Relaxed structures: I-4 Ni3P(110) on F-43m NiMnSb(100)

2 cells of Ni3P(110) on 3 of NiMnSb(100), with [001] along [01-1]; the film is strained by −0.5% and −3.9% in the plane and +2.8% along its normal. The learned potential PET-MAD placed the film on the substrate, for up to three pairs of terminations. DFT then relaxed up to 6 Å on each side of the interface, with the rest of the substrate held and the rest of the film rigid, and the same atoms of each slab alone.

The interface (12 Mn, 60 Ni, 16 P and 12 Sb atoms), relaxed in r2SCAN+rVV10:
100
Lattice="4.1483 0 0 0 12.4448 0 0 0 36" pbc="T T F"
Mn 0 0 6.575
Sb 2.074 2.074 6.575
Mn 0 4.148 6.575
Sb 2.074 6.222 6.575
Mn 0 8.296 6.575
Sb 2.074 10.371 6.575
Ni 0 2.074 8.042
Ni 0 6.222 8.042
Ni 0 10.371 8.042
Sb 0 0 9.509
Mn 2.074 2.074 9.509
Sb 0 4.148 9.509
Mn 2.074 6.222 9.509
Sb 0 8.296 9.509
Mn 2.074 10.371 9.509
Ni 2.074 0 10.975
Ni 2.074 4.148 10.975
Ni 2.074 8.296 10.975
Sb 2.123 2.073 12.4
Mn 0.008 4.176 12.431
Mn 0.012 12.425 12.443
Sb 2.066 6.234 12.463
Mn 0 8.311 12.456
Sb 2.079 10.371 12.46
Ni 0.069 2.064 13.855
Ni 4.13 6.258 13.942
Ni 0.003 10.38 13.955
Mn 2.168 2.058 15.298
Sb 0.143 4.144 15.291
Sb 0.152 0.04 15.389
Sb 3.947 8.305 15.409
Mn 2.075 10.413 15.465
Mn 2.029 6.283 15.57
Ni 2.259 4.075 16.609
Ni 2.283 0.111 16.763
Ni 1.73 8.415 16.922
Ni 0.344 4.391 18.049
Ni 1.458 2.017 18.09
Ni 3.664 8.153 18.144
Ni 2.623 10.542 18.099
Ni 2.397 5.991 18.305
Ni 0.336 12.168 18.269
P 0.588 9.949 18.439
P 2.485 3.775 18.684
P 2.424 0.238 18.968
P 0.374 6.4 18.997
Ni 3.605 2.043 19.404
Ni 1.601 8.234 19.434
Ni 1.508 10.986 20.246
Ni 3.555 4.774 20.312
Ni 3.576 9.676 20.361
Ni 1.407 3.47 20.502
Ni 1.465 1.13 20.77
Ni 3.572 7.364 20.793
Ni 1.509 6.096 20.912
Ni 3.571 12.295 20.85
Ni 3.595 2.52 21.771
Ni 1.547 8.771 21.757
P 0.375 10.605 22.085
P 2.465 4.387 22.154
P 2.588 0.846 22.669
P 0.544 7.092 22.69
Ni 2.441 11.046 22.735
Ni 0.381 4.813 22.763
Ni 0.507 0.233 23.1
Ni 1.469 2.641 23.14
Ni 2.617 6.477 23.13
Ni 3.554 8.886 23.124
Ni 3.543 2.015 24.502
Ni 2.604 4.441 24.467
Ni 1.469 8.238 24.502
Ni 0.53 10.664 24.467
Ni 0.386 6.069 24.833
Ni 2.46 12.291 24.833
P 0.526 3.814 24.915
P 2.601 10.036 24.915
P 0.379 0.281 25.468
P 2.454 6.504 25.468
Ni 1.542 2.134 25.814
Ni 3.616 8.357 25.814
Ni 1.503 4.769 26.692
Ni 3.577 10.991 26.692
Ni 3.568 3.512 26.824
Ni 1.494 9.734 26.824
Ni 3.588 1.167 27.194
Ni 3.614 6.112 27.206
Ni 1.514 7.389 27.194
Ni 1.539 12.334 27.206
Ni 1.566 2.455 28.179
Ni 3.64 8.678 28.179
P 0.478 4.283 28.669
P 2.553 10.505 28.669
Ni 2.545 4.843 29.032
Ni 0.47 11.065 29.032
P 0.559 0.789 29.179
P 2.633 7.012 29.179
Ni 3.556 2.552 29.333
Ni 1.482 8.775 29.333
Ni 2.621 0.13 29.355
Ni 0.547 6.352 29.355

The strained slab of I-4 Ni3P(110) alone (48 Ni and 16 P atoms), relaxed in r2SCAN+rVV10:
64
Lattice="4.1483 0 0 0 12.4448 0 0 0 25.6" pbc="T T F"
Ni 1.496 2.124 7.237
Ni 0.565 4.552 7.222
Ni 3.57 8.346 7.238
Ni 2.64 10.774 7.222
P 2.657 3.88 7.367
P 0.583 10.102 7.367
Ni 2.576 6.043 7.557
Ni 0.502 12.266 7.557
P 2.586 0.402 7.878
P 0.512 6.625 7.878
Ni 3.665 2.221 8.392
Ni 1.591 8.443 8.393
Ni 1.54 3.533 9.369
Ni 3.639 4.795 9.372
Ni 3.614 9.755 9.369
Ni 1.565 11.018 9.372
Ni 1.526 1.183 9.738
Ni 3.6 7.405 9.738
Ni 1.538 6.129 9.873
Ni 3.612 12.352 9.873
Ni 3.659 2.551 10.762
Ni 1.584 8.774 10.762
P 2.49 4.391 11.118
P 0.416 10.613 11.118
P 2.634 0.874 11.644
P 0.559 7.096 11.644
Ni 0.42 4.837 11.757
Ni 2.494 11.06 11.757
Ni 0.563 0.27 12.108
Ni 1.515 2.667 12.131
Ni 2.637 6.492 12.108
Ni 3.589 8.889 12.131
Ni 3.576 2.042 13.492
Ni 2.637 4.468 13.457
Ni 1.502 8.264 13.492
Ni 0.563 10.69 13.457
Ni 0.419 6.096 13.823
Ni 2.493 12.318 13.823
P 0.56 3.841 13.905
P 2.634 10.063 13.905
P 0.412 0.308 14.458
P 2.487 6.53 14.458
Ni 1.575 2.161 14.804
Ni 3.649 8.383 14.804
Ni 1.536 4.796 15.682
Ni 3.61 11.018 15.682
Ni 3.601 3.538 15.814
Ni 1.527 9.761 15.814
Ni 3.622 1.194 16.184
Ni 3.647 6.139 16.195
Ni 1.547 7.416 16.184
Ni 1.573 12.361 16.195
Ni 1.599 2.482 17.169
Ni 3.674 8.705 17.169
P 0.511 4.31 17.659
P 2.586 10.532 17.659
Ni 2.578 4.869 18.022
Ni 0.504 11.092 18.022
P 0.592 0.816 18.169
P 2.666 7.038 18.169
Ni 2.655 0.157 18.345
Ni 3.589 2.579 18.323
Ni 0.58 6.379 18.345
Ni 1.515 8.802 18.323

The interface (12 Mn, 60 Ni, 16 P and 12 Sb atoms), relaxed in r2SCAN+rVV10:
100
Lattice="4.1483 0 0 0 12.4448 0 0 0 38.4" pbc="T T F"
Ni 0 2.074 7.423
Ni 0 6.222 7.423
Ni 0 10.371 7.423
Sb 0 0 8.89
Mn 2.074 2.074 8.89
Sb 0 4.148 8.89
Mn 2.074 6.222 8.89
Sb 0 8.296 8.89
Mn 2.074 10.371 8.89
Ni 2.074 0 10.356
Ni 2.074 4.148 10.356
Ni 2.074 8.296 10.356
Mn 0 0 11.823
Sb 2.074 2.074 11.823
Mn 0 4.148 11.823
Sb 2.074 6.222 11.823
Mn 0 8.296 11.823
Sb 2.074 10.371 11.823
Ni 4.144 2.075 13.3
Ni 4.139 6.213 13.3
Ni 4.148 10.371 13.288
Mn 2.064 2.064 14.743
Mn 2.055 6.213 14.714
Mn 2.07 10.37 14.737
Sb 4.128 4.137 14.807
Sb 4.126 8.301 14.764
Sb 4.146 12.438 14.764
Ni 2.042 8.336 16.204
Ni 2.077 12.397 16.224
Ni 2.047 4.122 16.287
Sb 2.001 6.245 17.549
Mn 0.025 0.057 17.697
Sb 2.075 2.039 17.654
Sb 2.031 10.342 17.725
Mn 4.102 8.205 17.775
Mn 4.096 4.17 17.978
Ni 4.04 10.367 19.287
Ni 1.993 4.143 19.491
Ni 2.817 0.396 19.773
Ni 0.866 6.567 19.797
Ni 0.729 1.931 19.881
Ni 2.877 8.124 20.069
P 2.958 5.916 20.323
P 0.715 12.181 20.268
P 0.764 8.681 20.596
P 2.782 2.446 20.691
Ni 1.97 10.491 20.835
Ni 4.087 4.183 20.908
Ni 1.774 0.769 21.946
Ni 3.928 6.966 22.004
Ni 1.778 5.657 22.111
Ni 3.789 11.899 22.113
Ni 3.896 9.557 22.367
Ni 3.904 2.084 22.55
Ni 1.805 3.336 22.457
Ni 1.845 8.303 22.527
Ni 3.916 4.696 23.342
Ni 1.825 10.921 23.305
P 0.705 0.331 23.782
P 2.793 6.561 23.793
P 2.931 3.041 24.346
P 0.85 9.266 24.302
Ni 2.766 0.77 24.388
Ni 0.712 7.003 24.4
Ni 3.846 11.041 24.746
Ni 0.851 2.414 24.776
Ni 1.78 4.826 24.759
Ni 2.924 8.645 24.766
Ni 0.835 0.385 26.111
Ni 3.849 4.181 26.146
Ni 2.909 6.607 26.111
Ni 1.774 10.404 26.146
Ni 2.766 2.013 26.476
Ni 0.692 8.235 26.476
P 0.832 5.98 26.558
P 2.906 12.202 26.558
P 0.685 2.447 27.111
P 2.759 8.67 27.111
Ni 1.847 4.3 27.458
Ni 3.922 10.523 27.458
Ni 3.883 0.713 28.336
Ni 1.809 6.935 28.336
Ni 3.874 5.678 28.468
Ni 1.8 11.9 28.468
Ni 1.845 2.056 28.849
Ni 3.894 3.333 28.837
Ni 3.919 8.278 28.849
Ni 1.82 9.555 28.837
Ni 1.872 4.622 29.822
Ni 3.946 10.844 29.822
P 2.858 0.227 30.312
P 0.784 6.449 30.312
Ni 0.776 0.786 30.675
Ni 2.85 7.009 30.675
P 0.864 2.955 30.822
P 2.938 9.178 30.822
Ni 2.927 2.296 30.999
Ni 3.861 4.718 30.976
Ni 0.853 8.518 30.999
Ni 1.787 10.941 30.976
